Relaxed crystal structures

Sr2CrSbO6 (R-3), relaxed in r2SCAN:
{"group": "R-3", "cell": {"a": 5.589, "c": 13.564}, "sites": [["Sr", "6c", 0, 0, 0.2497], ["Cr", "3a", 0, 0, 0], ["Sb", "3b", 0, 0, 0.5], ["O", "18f", 0.3314, 0.2082, 0.4169]]}

Ca2CrOsO6 (R-3), relaxed in r2SCAN:
{"group": "R-3", "cell": {"a": 5.449, "c": 13.031}, "sites": [["Ca", "6c", 0, 0, 0.2493], ["Cr", "3a", 0, 0, 0], ["Os", "3b", 0, 0, 0.5], ["O", "18f", 0.3334, 0.2421, 0.4167]]}

K2MnIrO6 (Fm-3m), relaxed in r2SCAN:
{"group": "Fm-3m", "cell": {"a": 7.678}, "sites": [["K", "8c", 0.25, 0.25, 0.25], ["Mn", "4a", 0, 0, 0], ["Ir", "4b", 0.5, 0.5, 0.5], ["O", "24e", 0.2494, 0, 0]]}

Sr2ScOsO6 (P-1), relaxed in r2SCAN:
{"group": "P-1", "cell": {"a": 5.629, "b": 5.643, "c": 5.648, "alpha": 60.05, "beta": 89.96, "gamma": 60.35}, "sites": [["Sr", "2i", 0.2498, 0.501, 0.7469], ["Sc", "1a", 0, 0, 0], ["Os", "1f", 0.5, 0, 0.5], ["O", "2i", 0.212, 0.0198, 0.2832], ["O", "2i", 0.2538, 0.4854, 0.284], ["O", "2i", 0.3072, 0.9708, 0.7919]]}

Mg2CrRuO6 (R3), relaxed in r2SCAN:
{"group": "R3", "cell": {"a": 5.041, "c": 13.934}, "sites": [["Mg", "3a", 0, 0, 0.359], ["Mg", "3a", 0, 0, 0.6449], ["Cr", "3a", 0, 0, 0.158], ["Ru", "3a", 0, 0, 0.8453], ["O", "9b", 0.3151, 0.0177, 0.2486], ["O", "9b", 0.6882, 0.9859, 0.7559]]}

La2CrMoO6 (R-3), relaxed in r2SCAN:
{"group": "R-3", "cell": {"a": 5.676, "c": 13.365}, "sites": [["La", "6c", 0, 0, 0.2481], ["Cr", "3a", 0, 0, 0], ["Mo", "3b", 0, 0, 0.5], ["O", "18f", 0.3462, 0.2501, 0.4161]]}
